Relaxed structures: InAs/In0.6875Al0.3125As0.125P0.875 on InAs0.25P0.75(001)

Each layer is strained to the substrate's lattice, and an alloy is one quasirandom cell.

Bulk In0.6875Al0.3125As0.125P0.875, strained in its (001) plane (5 Al, 2 As, 11 In and 14 P atoms), relaxed in r2SCAN+rVV10:
32
Lattice="8.3934 0 0 0 8.3934 0 0 0 11.1766" pbc="T T T"
In 0.01 0.038 0.702
In 4.19 0.077 0.745
In 4.197 4.109 0.745
In 0.002 4.154 0.699
P 6.297 0.007 2.14
P 2.101 0.122 2.197
P 2.088 4.076 2.226
P 6.307 4.189 2.171
Al 2.105 2.075 3.57
In 6.282 2.081 3.596
In 2.116 6.319 3.565
In 6.275 6.312 3.585
P 0.108 1.987 4.888
P 4.084 2.092 4.971
P 8.39 6.406 5.001
P 4.197 6.304 5.083
In 0.036 4.159 6.243
Al 0.007 0.041 6.269
Al 4.188 0.034 6.281
Al 4.151 4.168 6.251
P 2.092 0.009 7.492
P 6.299 0.122 7.545
As 6.197 4.085 7.637
P 2.195 4.193 7.584
Al 6.286 2.038 9.019
In 2.116 2.076 8.997
In 2.075 6.32 8.969
In 6.321 6.359 8.993
P 8.3 2.089 10.34
P 4.299 2.077 10.365
P 0.018 6.298 10.464
As 4.181 6.303 10.494

A superlattice of the two layers (6 Al, 26 As, 42 In and 22 P atoms), relaxed in r2SCAN:
96
Lattice="8.3934 0 0 0 8.3934 0 0 0 35.5404" pbc="T T T"
In 0.028 0.016 0.827
In 4.17 0.02 0.815
In 0.028 4.182 0.836
In 4.171 4.174 0.818
As 2.102 0 2.409
As 6.293 0.017 2.35
As 2.104 4.196 2.412
As 6.291 4.18 2.354
In 6.295 2.098 3.934
In 6.294 6.296 3.903
In 2.1 2.098 3.958
In 2.101 6.296 3.953
As 4.204 2.099 5.503
As 8.387 2.099 5.502
As 4.211 6.295 5.492
As 8.38 6.295 5.488
In 4.202 4.2 7.056
In 8.389 4.2 7.055
In 4.202 8.391 7.054
In 8.389 8.39 7.053
As 2.099 0 8.609
As 6.295 0.001 8.616
As 2.099 4.198 8.611
As 6.295 4.197 8.618
In 2.099 2.098 10.172
In 6.295 2.098 10.174
In 2.099 6.297 10.169
In 6.295 6.297 10.172
As -0.001 2.097 11.734
As 4.198 2.097 11.735
As 0 6.298 11.726
As 4.197 6.298 11.729
In 4.2 4.201 13.288
In 8.39 4.202 13.283
In 4.2 8.391 13.295
In 8.39 8.39 13.292
As 2.095 4.205 14.835
As 2.097 8.386 14.847
As 6.298 4.212 14.851
As 6.297 8.38 14.863
In 2.093 2.105 16.382
In 6.3 2.105 16.393
In 2.099 6.29 16.409
In 6.294 6.29 16.446
As 4.191 2.114 17.93
As 0.005 2.106 17.95
As 0.021 6.288 17.993
As 4.175 6.279 17.984
In 0.024 0.019 19.519
In 4.173 0.023 19.483
In 0.027 4.178 19.543
In 4.169 4.172 19.54
P 6.275 8.392 20.903
P 2.121 0.101 20.998
P 6.292 4.202 20.957
P 2.1 4.102 21.065
Al 2.117 2.07 22.359
In 6.268 2.079 22.364
In 2.119 6.328 22.397
In 6.268 6.319 22.378
P 0.102 1.984 23.655
P 4.087 2.09 23.762
P 8.379 6.409 23.799
P 4.206 6.307 23.892
Al 0.002 0.046 25.049
In 0.03 4.153 25.024
Al 4.152 4.166 25.04
Al 4.19 0.037 25.071
P 2.09 0.01 26.266
P 6.3 0.124 26.326
As 6.195 4.081 26.424
P 2.193 4.191 26.364
In 2.077 6.324 27.744
Al 6.283 2.031 27.797
In 2.118 2.072 27.77
In 6.318 6.362 27.768
P 4.298 2.061 29.141
P 8.3 2.082 29.102
P 0.017 6.303 29.231
As 4.181 6.314 29.276
In 0.01 0.041 30.647
In -0.001 4.148 30.62
In 4.189 0.08 30.726
In 4.199 4.102 30.673
P 6.317 0.011 32.109
P 2.085 4.061 32.13
P 6.31 4.18 32.089
P 2.078 0.129 32.167
Al 2.083 2.103 33.52
In 6.312 2.1 33.548
In 2.094 6.284 33.469
In 6.3 6.288 33.514
P 0.116 2.104 34.887
P 4.085 2.099 34.855
P 0.014 6.288 34.944
P 4.184 6.291 34.933
